Relaxed point defects in B4PAs3 (P63mc)

Each is one defect in a periodic cell, named by the atoms that it adds and removes. Nearby atoms may have rearranged, and its site needn't be the most stable one. Unless it was free, the lattice is the bulk crystal's, which may come from another functional.

P in place of one B atom (As36B47P13, charge +2), loosely relaxed in r2SCAN+rVV10:
96
Lattice="0 0 -10.9907 0 -11.4828 0 -9.9444 -5.7414 0" pbc="T T T"
B -3.313 -13.381 -10.921
B -6.64 -7.66 -10.921
B 0 -7.652 -10.919
As -6.631 -13.394 -8.951
As -3.3 -7.68 -8.95
As -8.29 -16.262 -8.949
P -9.943 -13.393 -8.941
P -3.312 -13.375 -8.949
As -8.302 -10.514 -8.945
As -4.957 -10.512 -8.942
As -1.671 -10.514 -8.945
P -6.643 -7.662 -8.949
As -4.987 -4.772 -8.924
As -1.628 -4.779 -8.95
As -0.001 -1.931 -8.942
B -8.341 -12.468 -8.275
B -4.919 -12.467 -8.275
B -6.631 -9.514 -8.275
B -0.005 -9.506 -8.275
B -8.236 -6.731 -8.274
B -5.024 -6.749 -8.31
B -1.603 -6.73 -8.274
B -3.299 -3.755 -8.31
B -1.704 -0.984 -8.275
B -6.648 -15.3 -8.207
B -9.938 -9.57 -8.172
B -3.312 -9.575 -8.173
P -6.776 -15.224 -6.249
As -8.315 -12.436 -6.197
As -4.956 -12.442 -6.197
As -1.652 -12.432 -6.195
P -9.92 -9.565 -6.192
As -6.633 -9.575 -6.196
P -3.305 -9.592 -6.194
As -0.017 -9.542 -6.196
As -4.989 -6.904 -6.246
As -8.275 -6.709 -6.197
As -1.639 -6.709 -6.197
As -3.151 -3.709 -6.247
B -8.268 -16.241 -5.513
B -6.637 -13.421 -5.513
B -8.336 -10.494 -5.512
B -4.918 -10.493 -5.517
B -1.707 -10.492 -5.512
B -9.941 -7.715 -5.516
B -3.283 -7.746 -5.505
P -5.011 -4.76 -5.509
B -1.563 -4.763 -5.505
B -3.308 -13.351 -5.404
B -6.661 -7.68 -5.404
B -0.001 -7.65 -5.416
As -8.282 -16.257 -3.436
P -9.943 -13.392 -3.44
As -6.631 -13.401 -3.436
P -3.311 -13.38 -3.429
As -8.3 -10.514 -3.439
As -4.957 -10.513 -3.441
As -1.669 -10.514 -3.439
P -6.639 -7.661 -3.43
As -3.306 -7.679 -3.431
As -1.632 -4.776 -3.431
As 0 -1.93 -3.44
As -4.98 -4.777 -3.234
B -8.341 -12.469 -2.773
B -4.919 -12.466 -2.773
B -6.628 -9.515 -2.771
B -0.002 -9.503 -2.773
B -5.023 -6.771 -2.751
B -8.238 -6.731 -2.772
B -1.601 -6.732 -2.771
B -3.28 -3.746 -2.751
B -1.701 -0.985 -2.77
B -6.662 -15.292 -2.651
B -9.937 -9.568 -2.672
B -3.312 -9.577 -2.672
P -6.643 -15.303 -0.671
As -8.306 -12.447 -0.695
As -4.956 -12.446 -0.695
P -9.937 -9.567 -0.695
As -6.628 -9.556 -0.696
P -3.313 -9.575 -0.696
As -0.004 -9.547 -0.696
As -8.274 -6.709 -0.695
As -4.985 -6.723 -0.666
As -1.64 -6.709 -0.695
As -3.3 -3.802 -0.667
As -1.666 -0.964 -0.695
B -8.246 -16.236 -0.031
B -6.632 -13.445 -0.032
B -8.337 -10.493 -0.031
B -4.919 -10.492 -0.029
B -1.709 -10.493 -0.031
B -3.306 -7.723 -0.032
B -1.593 -4.755 -0.032
B -5.026 -4.75 -0.023
B 0 -1.974 -0.028

P in place of one B atom (As36B47P13, charge +1, atomic moments summing to 0.5 μB), loosely relaxed in r2SCAN+rVV10:
96
Lattice="0 0 -10.9907 0 -11.4828 0 -9.9444 -5.7414 0" pbc="T T T"
B -9.943 -13.395 -10.916
B -3.312 -13.384 -10.92
B -6.638 -7.659 -10.917
As -8.296 -16.263 -8.949
As -6.636 -13.4 -8.947
P -3.307 -13.381 -8.946
As -8.297 -10.513 -8.942
As -4.956 -10.517 -8.939
As -1.674 -10.513 -8.94
P -6.64 -7.662 -8.944
As -3.305 -7.68 -8.943
P 0 -7.653 -8.938
As -4.988 -4.764 -8.89
As -1.621 -4.779 -8.95
As 0 -1.932 -8.937
B -8.342 -12.466 -8.273
B -4.918 -12.477 -8.273
B -6.625 -9.515 -8.272
B -0.01 -9.507 -8.271
B -5.025 -6.752 -8.295
B -8.236 -6.733 -8.272
B -1.602 -6.731 -8.272
B -3.271 -3.753 -8.293
B -1.704 -0.983 -8.272
B -6.677 -15.298 -8.192
B -9.932 -9.573 -8.17
B -3.316 -9.577 -8.169
P -6.885 -15.214 -6.253
As -4.956 -12.467 -6.194
As -8.316 -12.428 -6.194
As -1.654 -12.425 -6.193
P -9.891 -9.568 -6.193
As -6.62 -9.573 -6.191
P -3.317 -9.59 -6.19
As -0.049 -9.547 -6.192
As -4.987 -6.878 -6.233
As -8.278 -6.708 -6.193
As -1.634 -6.708 -6.193
As -3.048 -3.712 -6.247
P -5.021 -4.701 -5.563
B -8.322 -16.242 -5.513
B -6.659 -13.426 -5.517
B -8.317 -10.486 -5.518
B -4.917 -10.503 -5.522
B -1.728 -10.486 -5.515
B -9.941 -7.715 -5.524
B -3.29 -7.741 -5.508
B -1.504 -4.767 -5.506
B -3.29 -13.361 -5.412
B -6.652 -7.674 -5.407
B -0.001 -7.651 -5.422
As -8.289 -16.255 -3.439
P -9.943 -13.394 -3.444
As -6.636 -13.407 -3.44
P -3.308 -13.386 -3.437
As -8.296 -10.513 -3.442
As -4.956 -10.514 -3.445
As -1.673 -10.514 -3.441
P -6.634 -7.659 -3.433
As -3.31 -7.677 -3.434
As -1.624 -4.775 -3.437
As 0.001 -1.931 -3.445
As -4.983 -4.779 -3.28
B -8.342 -12.47 -2.773
B -4.92 -12.471 -2.78
B -6.625 -9.514 -2.772
B -0.006 -9.504 -2.771
B -5.023 -6.762 -2.751
B -8.237 -6.731 -2.776
B -1.6 -6.732 -2.775
B -3.285 -3.756 -2.763
B -1.703 -0.988 -2.771
B -6.657 -15.3 -2.657
B -9.933 -9.568 -2.67
B -3.314 -9.577 -2.671
P -6.639 -15.307 -0.671
As -8.303 -12.447 -0.695
As -4.956 -12.448 -0.699
P -9.936 -9.568 -0.695
As -6.626 -9.555 -0.695
P -3.313 -9.576 -0.694
As -0.005 -9.549 -0.695
As -8.274 -6.71 -0.697
As -4.985 -6.718 -0.664
As -1.638 -6.711 -0.696
As -3.303 -3.806 -0.672
As -1.667 -0.965 -0.695
B -8.246 -16.238 -0.03
B -6.632 -13.447 -0.029
B -8.336 -10.492 -0.028
B -4.918 -10.494 -0.028
B -1.71 -10.494 -0.027
B -3.306 -7.723 -0.027
B -1.591 -4.756 -0.032
B -5.025 -4.75 -0.004
B 0.001 -1.975 -0.026

As in place of one B atom (As37B47P12, charge +2), loosely relaxed in r2SCAN+rVV10:
96
Lattice="0 0 -10.9907 0 -11.4828 0 -9.9444 -5.7414 0" pbc="T T T"
B -3.312 -13.376 -10.922
B -6.643 -7.662 -10.921
B 0.001 -7.652 -10.921
As -8.294 -16.262 -8.952
As -6.633 -13.39 -8.953
P -3.31 -13.371 -8.953
P -6.646 -7.666 -8.952
As -3.298 -7.685 -8.954
As -1.624 -4.779 -8.954
As -8.302 -10.514 -8.946
As -4.957 -10.512 -8.942
As -1.672 -10.514 -8.946
P 0 -7.652 -8.943
As -4.99 -4.771 -8.914
As 0 -1.931 -8.942
B -8.343 -12.465 -8.277
B -4.919 -12.468 -8.276
B -6.632 -9.516 -8.275
B -0.008 -9.505 -8.276
B -5.024 -6.759 -8.319
B -8.235 -6.731 -8.275
B -1.604 -6.73 -8.276
B -3.291 -3.75 -8.32
B -1.702 -0.982 -8.276
B -6.659 -15.293 -8.213
B -9.936 -9.569 -8.172
B -3.311 -9.579 -8.172
P -6.826 -15.194 -6.266
As -4.986 -6.963 -6.266
As -3.099 -3.682 -6.267
As -8.324 -12.427 -6.197
As -4.958 -12.446 -6.2
As -1.646 -12.427 -6.195
P -9.908 -9.564 -6.192
As -6.636 -9.583 -6.195
P -3.3 -9.604 -6.193
As -0.031 -9.54 -6.197
As -8.273 -6.705 -6.199
As -1.641 -6.707 -6.2
B -8.284 -16.234 -5.514
B -6.651 -13.41 -5.514
B -8.335 -10.492 -5.511
B -4.918 -10.497 -5.518
B -1.708 -10.494 -5.511
B -3.277 -7.762 -5.508
B -9.937 -7.713 -5.518
As -5.001 -4.767 -5.501
B -1.547 -4.759 -5.508
B -3.301 -13.343 -5.406
B -6.664 -7.69 -5.406
B -0.006 -7.648 -5.418
As -8.281 -16.255 -3.434
As -6.633 -13.402 -3.435
P -3.311 -13.38 -3.43
As -8.3 -10.514 -3.438
As -4.957 -10.512 -3.443
As -1.669 -10.514 -3.438
P -6.637 -7.661 -3.429
As -3.307 -7.68 -3.432
P 0.001 -7.651 -3.442
As -1.632 -4.775 -3.432
As 0.001 -1.93 -3.442
As -4.977 -4.778 -3.171
B -8.343 -12.469 -2.773
B -4.92 -12.465 -2.776
B -6.628 -9.515 -2.77
B -0.002 -9.503 -2.773
B -8.238 -6.731 -2.775
B -1.601 -6.732 -2.774
B -1.701 -0.985 -2.771
B -9.937 -9.567 -2.672
B -3.313 -9.578 -2.672
B -5.022 -6.776 -2.738
B -3.274 -3.743 -2.738
B -6.664 -15.289 -2.637
P -6.647 -15.299 -0.659
As -8.305 -12.445 -0.696
As -4.957 -12.445 -0.698
P -9.936 -9.567 -0.696
As -6.628 -9.556 -0.696
P -3.312 -9.577 -0.696
As -0.004 -9.548 -0.696
As -8.274 -6.707 -0.697
As -4.984 -6.729 -0.657
As -1.639 -6.71 -0.698
As -3.295 -3.799 -0.657
As -1.665 -0.963 -0.696
B -8.249 -16.237 -0.029
B -6.633 -13.44 -0.03
B -8.337 -10.492 -0.032
B -4.92 -10.491 -0.03
B -1.708 -10.494 -0.032
B -3.302 -7.727 -0.031
B -5.026 -4.75 -0.015
B -1.589 -4.757 -0.032
B 0 -1.974 -0.029

As in place of one B atom (As37B47P12, charge +1, atomic moments summing to 0.5 μB), loosely relaxed in r2SCAN+rVV10:
96
Lattice="0 0 -10.9907 0 -11.4828 0 -9.9444 -5.7414 0" pbc="T T T"
B -9.942 -13.394 -10.917
B -3.311 -13.377 -10.918
B -6.641 -7.663 -10.916
As -8.3 -16.264 -8.957
As -6.636 -13.389 -8.956
As -1.62 -4.781 -8.952
P -9.942 -13.394 -8.938
P -3.307 -13.374 -8.949
As -8.3 -10.512 -8.943
As -4.956 -10.514 -8.939
As -1.673 -10.514 -8.942
P -6.643 -7.667 -8.947
As -3.299 -7.684 -8.949
As -4.989 -4.767 -8.886
As -0.001 -1.932 -8.937
B -8.343 -12.463 -8.273
B -4.918 -12.473 -8.273
B -1.702 -12.464 -8.271
B -6.629 -9.517 -8.271
B -0.009 -9.508 -8.272
B -5.023 -6.769 -8.304
B -8.235 -6.732 -8.273
B -1.601 -6.732 -8.271
B -3.269 -3.746 -8.305
B -6.689 -15.284 -8.212
B -9.934 -9.571 -8.169
B -3.312 -9.579 -8.169
P -6.946 -15.15 -6.297
As -4.977 -6.97 -6.26
As -3.027 -3.678 -6.268
As -4.956 -12.459 -6.194
As -8.326 -12.412 -6.194
As -1.646 -12.42 -6.19
P -9.895 -9.565 -6.19
As -6.633 -9.584 -6.19
P -3.305 -9.604 -6.189
As -0.049 -9.545 -6.193
As -8.271 -6.707 -6.194
As -1.637 -6.709 -6.193
As -5.019 -4.727 -5.557
B -8.319 -16.236 -5.517
B -6.67 -13.401 -5.52
B -8.331 -10.484 -5.515
B -4.917 -10.5 -5.522
B -1.719 -10.491 -5.514
B -3.278 -7.767 -5.507
B -9.938 -7.712 -5.524
B -1.514 -4.762 -5.506
B -3.286 -13.349 -5.41
B -6.655 -7.693 -5.407
B -0.002 -7.65 -5.422
As -8.281 -16.254 -3.439
P -9.941 -13.394 -3.444
As -6.635 -13.409 -3.44
P -3.308 -13.387 -3.433
As -8.297 -10.513 -3.441
As -4.955 -10.514 -3.445
As -1.67 -10.516 -3.441
P -6.631 -7.66 -3.432
As -3.309 -7.679 -3.432
As -1.63 -4.774 -3.434
As 0 -1.931 -3.445
As -4.974 -4.784 -3.211
B -8.341 -12.47 -2.773
B -4.92 -12.468 -2.78
B -6.626 -9.514 -2.771
B -0.002 -9.505 -2.773
B -8.237 -6.732 -2.778
B -1.599 -6.733 -2.776
B -1.702 -0.988 -2.77
B -9.935 -9.569 -2.671
B -3.312 -9.578 -2.671
B -5.021 -6.77 -2.735
B -3.281 -3.752 -2.74
B -6.655 -15.298 -2.642
P -6.644 -15.303 -0.662
As -8.304 -12.445 -0.697
As -4.955 -12.446 -0.7
P -9.934 -9.568 -0.695
As -6.626 -9.557 -0.695
P -3.311 -9.577 -0.696
As -0.005 -9.548 -0.697
As -8.274 -6.71 -0.699
As -4.984 -6.727 -0.653
As -1.637 -6.711 -0.697
As -3.296 -3.801 -0.657
As -1.664 -0.964 -0.695
B -8.25 -16.239 -0.032
B -6.632 -13.441 -0.031
B -8.336 -10.492 -0.029
B -4.918 -10.493 -0.028
B -1.709 -10.494 -0.029
B -9.943 -7.716 -0.026
B -3.301 -7.727 -0.027
B -5.024 -4.75 -0.001
B -1.587 -4.757 -0.029

B in place of one P atom (As72B97P23, charge -2), relaxed in r2SCAN+rVV10:
192
Lattice="6.6296 -11.4828 5.4953 -13.2592 0 5.4953 -6.6296 -11.4828 -5.4953" pbc="T T T"
As -6.629 -13.408 -3.437
As -8.27 -10.483 -3.434
As -4.989 -10.482 -3.434
B -8.34 -12.451 -2.78
B -4.919 -12.45 -2.779
B -6.63 -9.345 -2.828
B -6.63 -15.306 -2.672
B -9.938 -9.565 -2.681
B -3.321 -9.565 -2.681
As -4.98 -18.193 -0.687
As -1.607 -18.208 -0.663
As -9.945 -15.291 -0.691
P -6.628 -15.308 -0.691
As -3.307 -15.296 -0.687
As -14.935 -12.447 -0.691
As -11.584 -12.447 -0.693
As -8.302 -12.438 -0.697
As -4.955 -12.439 -0.696
As -1.675 -12.449 -0.692
P -9.938 -9.564 -0.699
P -3.322 -9.565 -0.699
As -13.26 -9.549 -0.691
As -6.63 -9.524 -0.733
As -8.248 -6.72 -0.733
As -5.012 -6.72 -0.733
As -1.651 -6.71 -0.697
As -3.323 -3.813 -0.695
B -3.305 -19.196 -0.019
B -8.233 -16.236 -0.024
B -5.024 -16.237 -0.025
B -1.602 -16.245 -0.019
B -13.259 -13.458 -0.025
B -6.629 -13.453 -0.029
B -14.974 -10.492 -0.025
B -11.544 -10.491 -0.029
B -8.329 -10.483 -0.032
B -4.932 -10.484 -0.032
B -1.717 -10.493 -0.029
B -9.928 -7.711 -0.032
B -3.332 -7.712 -0.032
B -5.03 -4.77 -0.033
B -1.608 -4.756 -0.029
B -6.627 -19.136 0.078
B -16.577 -13.396 0.078
B -9.94 -13.394 0.075
B -3.319 -13.397 0.075
B -13.257 -7.653 0.075
B -6.63 -7.656 0.092
B -0.004 -7.654 0.075
B -3.313 -1.917 0.075
B 0 -19.138 0.239
As -8.3 -10.515 2.05
As -4.96 -10.516 2.05
As -9.94 -7.672 2.05
As -3.319 -7.673 2.05
As -8.269 -4.782 2.05
As -4.989 -4.781 2.049
As -4.948 -21.997 2.056
As -9.948 -19.154 2.062
P -6.622 -19.138 2.059
As -3.266 -19.146 2.062
B 0 -19.138 2.053
As -14.901 -16.265 2.062
As -11.619 -16.265 2.062
As -8.27 -16.261 2.058
As -4.981 -16.264 2.058
As -1.626 -16.306 2.061
As 1.627 -16.306 2.062
P -16.579 -13.394 2.059
As -13.26 -13.417 2.057
P -9.943 -13.398 2.056
As -6.628 -13.415 2.054
P -3.313 -13.404 2.056
As 0.001 -13.424 2.056
As -14.94 -10.514 2.056
As -11.584 -10.517 2.054
As -1.676 -10.518 2.054
As 1.675 -10.518 2.057
As -16.622 -7.663 2.062
P -13.265 -7.655 2.056
P -6.63 -7.657 2.058
P -0.001 -7.655 2.056
As -11.619 -4.778 2.055
As -1.641 -4.776 2.054
As 1.642 -4.775 2.059
As -6.628 -1.934 2.054
P -3.31 -1.911 2.056
B -6.627 -20.993 2.721
B -1.46 -18.295 2.667
B 1.46 -18.295 2.667
B -11.657 -18.213 2.743
B -8.231 -18.215 2.726
B -5.007 -18.222 2.716
B -9.945 -15.251 2.726
B -3.298 -15.26 2.715
B -16.572 -15.247 2.726
B -14.971 -12.468 2.721
B -11.548 -12.47 2.722
B -8.339 -12.468 2.723
B -4.916 -12.469 2.721
B -1.71 -12.472 2.72
B 1.709 -12.472 2.721
B -13.261 -9.51 2.72
B -6.63 -9.507 2.727
B -0.001 -9.509 2.722
B -14.88 -6.739 2.715
B -11.656 -6.732 2.721
B -8.232 -6.73 2.728
B -5.028 -6.731 2.728
B -1.607 -6.729 2.722
B 1.605 -6.73 2.726
B -9.943 -3.77 2.723
B -3.318 -3.766 2.721
B -4.918 -0.987 2.72
B -9.944 -21.051 2.828
B -13.26 -15.31 2.828
B -6.626 -15.312 2.823
B 0 -15.317 2.815
B -9.942 -9.567 2.823
B -3.318 -9.568 2.823
B 3.315 -9.569 2.828
B -13.263 -3.83 2.823
B -6.629 -3.83 2.822
As -13.26 -20.995 4.833
P -9.951 -21.046 4.808
As -11.651 -18.209 4.832
As -8.278 -18.194 4.808
As -4.981 -18.194 4.8
P -13.26 -15.317 4.808
As -9.952 -15.298 4.809
P -6.63 -15.312 4.804
As -3.307 -15.299 4.799
P 0 -15.317 4.796
As -11.585 -12.45 4.804
As -8.305 -12.448 4.805
As -4.955 -12.449 4.804
As -1.673 -12.449 4.803
As 1.675 -12.448 4.804
As 4.955 -12.439 4.808
As -13.261 -9.55 4.803
P -9.942 -9.567 4.803
P -3.317 -9.567 4.803
P 3.321 -9.564 4.808
As -6.63 -9.549 4.806
As 0.001 -9.55 4.805
As -11.618 -6.707 4.804
As -8.269 -6.708 4.806
As -4.99 -6.708 4.806
As -1.641 -6.708 4.805
P -13.261 -3.825 4.804
As -9.944 -3.808 4.805
P -6.63 -3.829 4.803
As -11.587 -0.955 4.809
B -11.556 -21.971 5.477
B -9.953 -19.196 5.477
B -1.599 -16.253 5.463
B -11.658 -16.246 5.477
B -8.235 -16.238 5.471
B -5.023 -16.239 5.467
B -13.26 -13.461 5.47
B -6.629 -13.458 5.472
B 0.001 -13.463 5.467
B -11.548 -10.495 5.47
B -8.34 -10.495 5.476
B -4.919 -10.496 5.475
B -1.712 -10.495 5.47
B 1.715 -10.493 5.47
B 4.925 -10.489 5.477
B -9.944 -7.715 5.475
B -3.315 -7.715 5.476
B -11.657 -4.753 5.471
B -8.234 -4.755 5.476
B -5.026 -4.754 5.475
B -13.26 -1.972 5.471
B -9.944 -13.4 5.574
B -3.314 -13.402 5.571
B -6.629 -7.656 5.581
As -8.277 -16.264 7.553
P -9.946 -13.405 7.554
As -6.631 -13.415 7.554
P -3.315 -13.4 7.552
As -8.298 -10.516 7.558
As -4.96 -10.515 7.557
As -1.674 -10.517 7.552
As -9.939 -7.672 7.557
P -6.629 -7.657 7.56
B -9.962 -15.261 8.212
B -8.344 -12.471 8.222
B -4.919 -12.47 8.222
B -1.711 -12.471 8.218
B -6.629 -9.507 8.238
B -8.231 -6.731 8.238

B in place of one As atom (As71B97P24, charge -2), relaxed in r2SCAN+rVV10:
192
Lattice="6.6296 -11.4828 5.4953 -13.2592 0 5.4953 -6.6296 -11.4828 -5.4953" pbc="T T T"
As -6.622 -13.41 -3.439
As -8.289 -10.515 -3.436
As -4.887 -10.509 -3.433
B -8.338 -12.471 -2.775
B -4.912 -12.464 -2.784
B -6.597 -9.518 -2.779
B -6.628 -15.308 -2.674
B -9.938 -9.571 -2.667
As -4.989 -18.187 -0.691
As -1.638 -18.187 -0.691
As -9.945 -15.291 -0.691
P -6.628 -15.307 -0.693
As -3.31 -15.277 -0.697
As -11.59 -12.444 -0.688
As -8.303 -12.447 -0.692
As -4.95 -12.444 -0.702
As -1.674 -12.411 -0.743
P -9.95 -9.572 -0.686
As -6.618 -9.555 -0.697
P -3.278 -9.588 -0.738
As -8.27 -6.711 -0.691
As -4.979 -6.717 -0.698
As -1.639 -6.712 -0.702
As -3.315 -3.81 -0.693
As -14.931 -12.404 -0.648
As -13.296 -9.575 -0.648
B -3.313 -19.196 -0.024
B -8.233 -16.237 -0.025
B -5.021 -16.231 -0.027
B -1.603 -16.231 -0.028
B -6.625 -13.453 -0.028
B -13.265 -13.449 -0.018
B -11.556 -10.493 -0.018
B -8.337 -10.492 -0.027
B -4.897 -10.49 -0.041
B -1.708 -10.496 0
B -9.946 -7.718 -0.024
B -3.306 -7.736 -0.041
B -5.024 -4.76 -0.026
B -1.603 -4.759 -0.028
B -6.629 -19.139 0.084
B 0.002 -19.138 0.077
B -16.568 -13.391 0.08
B -9.946 -13.394 0.076
B -3.299 -13.38 0.066
B -13.263 -7.665 0.08
B -6.625 -7.659 0.074
B -0.005 -7.676 0.066
B -3.316 -1.913 0.076
B -14.976 -10.492 0.215
P -3.308 -13.392 2.049
As -0.004 -13.414 2.049
As -4.951 -10.515 2.046
As 1.667 -10.514 2.048
As -3.313 -7.681 2.046
P 0 -7.661 2.049
As -4.958 -21.998 2.066
As -9.944 -19.161 2.067
As -3.313 -19.158 2.059
P -6.63 -19.145 2.067
P 0.011 -19.146 2.057
As -8.271 -16.26 2.057
As -4.986 -16.259 2.057
As -1.638 -16.26 2.055
As 1.645 -16.271 2.056
As -14.899 -16.245 2.058
As -11.626 -16.245 2.059
As -13.297 -13.358 2.061
P -9.95 -13.394 2.055
As -6.627 -13.414 2.054
P -16.538 -13.341 2.057
B -14.938 -10.512 2.062
As -11.653 -10.512 2.06
As -8.318 -10.517 2.056
As -1.673 -10.517 2.062
As -16.548 -7.736 2.062
P -13.292 -7.716 2.057
As -9.955 -7.681 2.058
P -6.632 -7.658 2.055
As -11.625 -4.793 2.059
As -8.272 -4.777 2.059
As -4.989 -4.778 2.057
As -1.639 -4.778 2.054
As 1.651 -4.763 2.055
As -6.634 -1.929 2.066
P -3.315 -1.914 2.056
B -14.973 -12.234 2.641
B -13.468 -9.625 2.64
B -11.656 -18.204 2.727
B -8.233 -18.211 2.727
B -5.026 -18.213 2.727
B -1.597 -18.216 2.722
B 1.627 -18.234 2.715
B -16.563 -15.212 2.716
B -9.944 -15.246 2.721
B -3.312 -15.246 2.722
B -11.553 -12.467 2.71
B -8.342 -12.471 2.72
B -4.914 -12.467 2.719
B -1.709 -12.469 2.73
B 1.707 -12.468 2.72
B -16.373 -9.683 2.746
B -6.634 -9.512 2.72
B -0.001 -9.508 2.731
B -11.684 -6.759 2.717
B -14.866 -6.737 2.711
B -8.239 -6.733 2.722
B -5.024 -6.733 2.722
B -1.603 -6.733 2.719
B 1.603 -6.724 2.72
B -9.95 -3.772 2.727
B -3.313 -3.768 2.722
B -4.917 -0.988 2.727
B -6.633 -20.995 2.753
B -13.266 -15.276 2.818
B -6.629 -15.309 2.824
B 0.004 -15.311 2.823
B -9.977 -9.579 2.817
B -3.314 -9.569 2.831
B 3.31 -9.568 2.825
B -13.262 -3.83 2.823
B -6.63 -3.827 2.83
B -8.342 -0.983 2.753
B -9.936 -21.055 2.858
As -13.251 -21.037 4.81
As -11.611 -18.19 4.809
As -8.272 -18.196 4.807
As -4.996 -18.195 4.809
P -13.262 -15.296 4.799
As -9.946 -15.292 4.804
P -6.63 -15.311 4.805
As -3.316 -15.291 4.806
P 0.001 -15.31 4.805
As -11.59 -12.445 4.794
As -8.305 -12.448 4.802
As -4.953 -12.446 4.803
As -1.673 -12.446 4.809
As 1.671 -12.446 4.803
As 4.957 -12.447 4.804
As -13.292 -9.567 4.752
P -9.958 -9.57 4.798
As -6.631 -9.551 4.805
P -3.315 -9.568 4.809
As -0.002 -9.551 4.809
P 3.314 -9.568 4.807
As -11.628 -6.716 4.799
As -8.273 -6.705 4.805
As -4.987 -6.706 4.806
As -1.641 -6.709 4.803
P -13.258 -3.827 4.803
As -9.946 -3.802 4.808
P -6.631 -3.816 4.81
As -11.579 -0.961 4.807
P -9.911 -21.069 4.851
B -11.54 -21.977 5.48
B -9.943 -19.205 5.48
B -11.661 -16.233 5.469
B -8.234 -16.239 5.47
B -5.026 -16.24 5.472
B -1.603 -16.239 5.472
B -6.629 -13.457 5.47
B -0.001 -13.457 5.478
B -13.274 -13.441 5.459
B -11.569 -10.49 5.458
B -8.348 -10.493 5.469
B -4.918 -10.494 5.478
B -1.712 -10.494 5.482
B 1.709 -10.494 5.478
B 4.921 -10.492 5.472
B -9.948 -7.718 5.468
B -3.315 -7.717 5.478
B -11.654 -4.758 5.468
B -8.234 -4.751 5.472
B -5.029 -4.751 5.473
B -13.256 -1.973 5.47
B -9.949 -13.394 5.569
B -3.313 -13.396 5.58
B -6.631 -7.655 5.573
P -9.947 -13.397 7.549
As -8.271 -16.267 7.551
As -6.628 -13.416 7.552
P -3.312 -13.397 7.562
As -8.304 -10.516 7.552
As -4.949 -10.515 7.562
As -1.672 -10.519 7.564
As -9.944 -7.671 7.551
P -6.628 -7.653 7.554
B -9.944 -15.251 8.215
B -8.342 -12.471 8.217
B -4.92 -12.471 8.222
B -6.629 -9.507 8.223
B -8.233 -6.721 8.217
